Relaxed crystal structures

Ti3Sb (Pm-3m), relaxed in r2SCAN:
{"group": "Pm-3m", "cell": {"a": 4.153}, "sites": [["Ti", "3c", 0, 0.5, 0.5], ["Sb", "1a", 0, 0, 0]]}
